Relaxed structures: Cmcm TlI(111) on Fm-3m CdO(100)

2 cells of TlI(111) on 8 of CdO(100), with [1-10] along [011]; the film is strained by −0.9% and −3.3% in the plane and +1.1% along its normal. The learned potential PET-MAD placed the film on the substrate, for up to three pairs of terminations. DFT then relaxed up to 6 Å on each side of the interface, with the rest of the substrate held and the rest of the film rigid, and the same atoms of each slab alone.

The interface (80 Cd, 24 I, 80 O and 24 Tl atoms), relaxed in r2SCAN+rVV10:
208
Lattice="-6.6548 0 0 -3.3274 -13.3095 0 0 0 56" pbc="T T F"
O -6.655 -9.983 7.246
O -3.328 -9.983 7.246
O -6.655 -6.656 7.246
O -3.328 -6.656 7.246
O -6.655 -3.329 7.246
O -3.328 -3.329 7.246
O -3.328 -0.001 7.246
O 0 -0.001 7.246
Cd -8.318 -11.648 7.253
Cd -4.99 -11.648 7.253
Cd -8.318 -8.32 7.253
Cd -4.99 -8.32 7.253
Cd -4.99 -4.993 7.253
Cd -1.663 -4.993 7.253
Cd -4.99 -1.665 7.253
Cd -1.663 -1.665 7.253
O -8.322 -11.648 9.59
O -4.995 -11.648 9.59
Cd -6.657 -9.984 9.577
Cd -3.33 -9.984 9.577
O -8.322 -8.32 9.59
O -4.995 -8.32 9.59
Cd -6.657 -6.657 9.577
Cd -3.33 -6.657 9.577
O -4.995 -4.993 9.59
O -1.668 -4.993 9.59
Cd -6.657 -3.33 9.577
Cd -3.33 -3.33 9.577
O -4.995 -1.666 9.59
O -1.668 -1.666 9.59
Cd -3.33 -0.002 9.577
Cd -0.003 -0.002 9.577
Cd -8.319 -11.646 11.918
Cd -4.991 -11.646 11.918
O -6.655 -9.982 11.918
O -3.327 -9.982 11.918
Cd -8.319 -8.319 11.918
Cd -4.991 -8.319 11.918
O -6.655 -6.655 11.918
O -3.327 -6.655 11.918
Cd -4.991 -4.991 11.918
Cd -1.664 -4.991 11.918
O -6.655 -3.327 11.918
O -3.327 -3.327 11.918
Cd -4.991 -1.664 11.918
Cd -1.664 -1.664 11.918
O -3.327 0 11.918
O 0 0 11.918
O -8.319 -11.646 14.271
O -4.991 -11.646 14.271
Cd -6.655 -9.982 14.271
Cd -3.327 -9.982 14.271
O -8.319 -8.319 14.271
O -4.991 -8.319 14.271
Cd -6.655 -6.655 14.271
Cd -3.327 -6.655 14.271
O -4.991 -4.991 14.271
O -1.664 -4.991 14.271
Cd -6.655 -3.327 14.271
Cd -3.327 -3.327 14.271
O -4.991 -1.664 14.271
O -1.664 -1.664 14.271
Cd -3.327 0 14.271
Cd 0 0 14.271
Cd -8.319 -11.646 16.623
Cd -4.991 -11.646 16.623
O -6.655 -9.982 16.623
O -3.327 -9.982 16.623
Cd -8.319 -8.319 16.623
Cd -4.991 -8.319 16.623
O -6.655 -6.655 16.623
O -3.327 -6.655 16.623
Cd -4.991 -4.991 16.623
Cd -1.664 -4.991 16.623
O -6.655 -3.327 16.623
O -3.327 -3.327 16.623
Cd -4.991 -1.664 16.623
Cd -1.664 -1.664 16.623
O -3.327 0 16.623
O 0 0 16.623
O -8.319 -11.646 18.976
O -4.991 -11.646 18.976
Cd -6.655 -9.982 18.976
Cd -3.327 -9.982 18.976
O -8.319 -8.319 18.976
O -4.991 -8.319 18.976
Cd -6.655 -6.655 18.976
Cd -3.327 -6.655 18.976
O -4.991 -4.991 18.976
O -1.664 -4.991 18.976
Cd -6.655 -3.327 18.976
Cd -3.327 -3.327 18.976
O -4.991 -1.664 18.976
O -1.664 -1.664 18.976
Cd -3.327 0 18.976
Cd 0 0 18.976
Cd -8.319 -11.646 21.329
Cd -4.991 -11.646 21.329
O -6.655 -9.982 21.329
O -3.327 -9.982 21.329
Cd -8.319 -8.319 21.329
Cd -4.991 -8.319 21.329
O -6.655 -6.655 21.329
O -3.327 -6.655 21.329
Cd -4.991 -4.991 21.329
Cd -1.664 -4.991 21.329
O -6.655 -3.327 21.329
O -3.327 -3.327 21.329
Cd -4.991 -1.664 21.329
Cd -1.664 -1.664 21.329
O -3.327 0 21.329
O 0 0 21.329
O -8.319 -11.646 23.682
O -4.991 -11.646 23.682
Cd -6.655 -9.982 23.682
Cd -3.327 -9.982 23.682
O -8.319 -8.319 23.682
O -4.991 -8.319 23.682
Cd -6.655 -6.655 23.682
Cd -3.327 -6.655 23.682
O -4.991 -4.991 23.682
O -1.664 -4.991 23.682
Cd -6.655 -3.327 23.682
Cd -3.327 -3.327 23.682
O -4.991 -1.664 23.682
O -1.664 -1.664 23.682
Cd -3.327 0 23.682
Cd 0 0 23.682
Cd -8.321 -11.631 26.003
Cd -4.998 -11.642 26.032
O -6.655 -9.993 26.018
O -3.342 -9.981 26.047
Cd -8.312 -8.322 26.025
Cd -5.005 -8.322 25.999
O -3.312 -6.656 26.005
O -6.668 -6.637 26.01
Cd -4.987 -4.989 26.006
Cd -1.661 -4.989 26.023
O -6.639 -3.312 26.032
O -3.326 -3.318 26.047
Cd -4.98 -1.673 26.028
Cd -1.669 -1.661 25.997
O -6.641 -0.004 25.998
O -3.347 -0.009 26.037
O -8.348 -11.66 28.302
O -5.039 -8.294 28.292
Cd -3.368 -6.696 28.287
O -4.956 -4.964 28.304
Cd -6.67 -3.356 28.347
O -1.625 -1.617 28.274
Cd -6.634 -0.004 28.268
Cd -6.667 -13.299 28.374
O -5.033 -11.643 28.41
Cd -6.675 -9.983 28.354
Cd -3.324 -9.965 28.397
O -8.291 -8.302 28.368
Cd -6.628 -6.644 28.361
O -1.647 -5.02 28.394
Cd -3.298 -3.328 28.39
O -4.999 -1.68 28.544
Tl -4.309 -12.498 31.025
Tl -2.356 -5.867 31.057
Tl -5.407 -1.868 31.172
I -3.787 -9.322 31.325
I -2.307 -2.687 31.337
I -7.343 -12.05 31.721
I -5.718 -5.398 31.727
Tl -6.924 -8.609 31.98
I -3.913 -13.279 34.393
Tl -2.652 -10.074 34.439
I -2.259 -6.631 34.432
Tl -0.953 -3.347 34.373
Tl -7 -12.65 35.228
I -5.777 -9.32 35.154
I -4.107 -2.68 35.212
Tl -5.334 -5.881 35.257
Tl -7.832 -7.292 37.679
Tl -6.168 -0.637 37.679
I -9.07 -10.529 37.788
I -7.407 -3.874 37.788
I -5.931 -13.246 38.551
I -4.267 -6.591 38.551
Tl -5.503 -9.829 38.658
Tl -3.839 -3.174 38.658
Tl -7.925 -11.235 41.046
Tl -6.261 -4.581 41.046
I -7.499 -7.817 41.155
I -5.836 -1.163 41.155
I -4.36 -10.534 41.918
I -2.696 -3.879 41.918
Tl -3.932 -7.117 42.025
Tl -2.268 -0.462 42.025
Tl -6.391 -8.497 44.425
Tl -4.727 -1.842 44.425
I -7.669 -11.724 44.544
I -6.005 -5.069 44.544
I -2.843 -7.764 45.32
I -1.179 -1.109 45.32
Tl -4.086 -10.997 45.487
Tl -2.423 -4.342 45.487
Tl -6.659 -12.241 47.74
Tl -4.995 -5.586 47.74
I -6.146 -8.857 47.862
I -4.482 -2.203 47.862
I -3.027 -11.583 48.698
Tl -2.634 -8.233 48.653
I -1.364 -4.928 48.698
Tl -0.97 -1.578 48.653

The strained slab of Cmcm TlI(111) alone (24 I and 24 Tl atoms), relaxed in r2SCAN+rVV10:
48
Lattice="-6.6548 0 0 -3.3274 -13.3095 0 0 0 30.72" pbc="T T F"
I -3.757 -9.499 6.512
I -2.09 -2.842 6.514
Tl -4.155 -12.85 6.551
Tl -2.493 -6.196 6.553
I -7.297 -12.225 7.348
I -5.632 -5.569 7.35
Tl -6.781 -8.844 7.466
Tl -5.115 -2.186 7.469
Tl -2.702 -10.08 9.722
Tl -1.042 -3.425 9.724
I -2.282 -6.66 9.898
I -0.618 -0.007 9.899
I -5.769 -9.351 10.666
I -4.108 -2.693 10.667
Tl -7.049 -12.579 10.784
Tl -5.387 -5.92 10.784
Tl -7.831 -7.279 13.188
Tl -6.168 -0.624 13.188
I -9.07 -10.516 13.298
I -7.406 -3.861 13.298
I -5.931 -13.233 14.06
I -4.267 -6.578 14.06
Tl -5.502 -9.816 14.168
Tl -3.839 -3.161 14.168
Tl -7.924 -11.222 16.555
Tl -6.26 -4.567 16.555
I -7.499 -7.804 16.665
I -5.835 -1.149 16.665
I -4.36 -10.521 17.427
I -2.696 -3.866 17.427
Tl -3.932 -7.104 17.535
Tl -2.268 -0.449 17.535
Tl -6.39 -8.484 19.935
Tl -4.727 -1.829 19.935
I -7.669 -11.711 20.054
I -6.005 -5.056 20.054
I -2.842 -7.751 20.829
I -1.178 -1.096 20.829
Tl -4.086 -10.984 20.996
Tl -2.422 -4.329 20.996
Tl -6.658 -12.228 23.25
Tl -4.995 -5.573 23.25
I -6.145 -8.844 23.372
I -4.482 -2.189 23.372
I -3.027 -11.57 24.208
Tl -2.633 -8.22 24.163
I -1.363 -4.915 24.208
Tl -0.97 -1.565 24.163
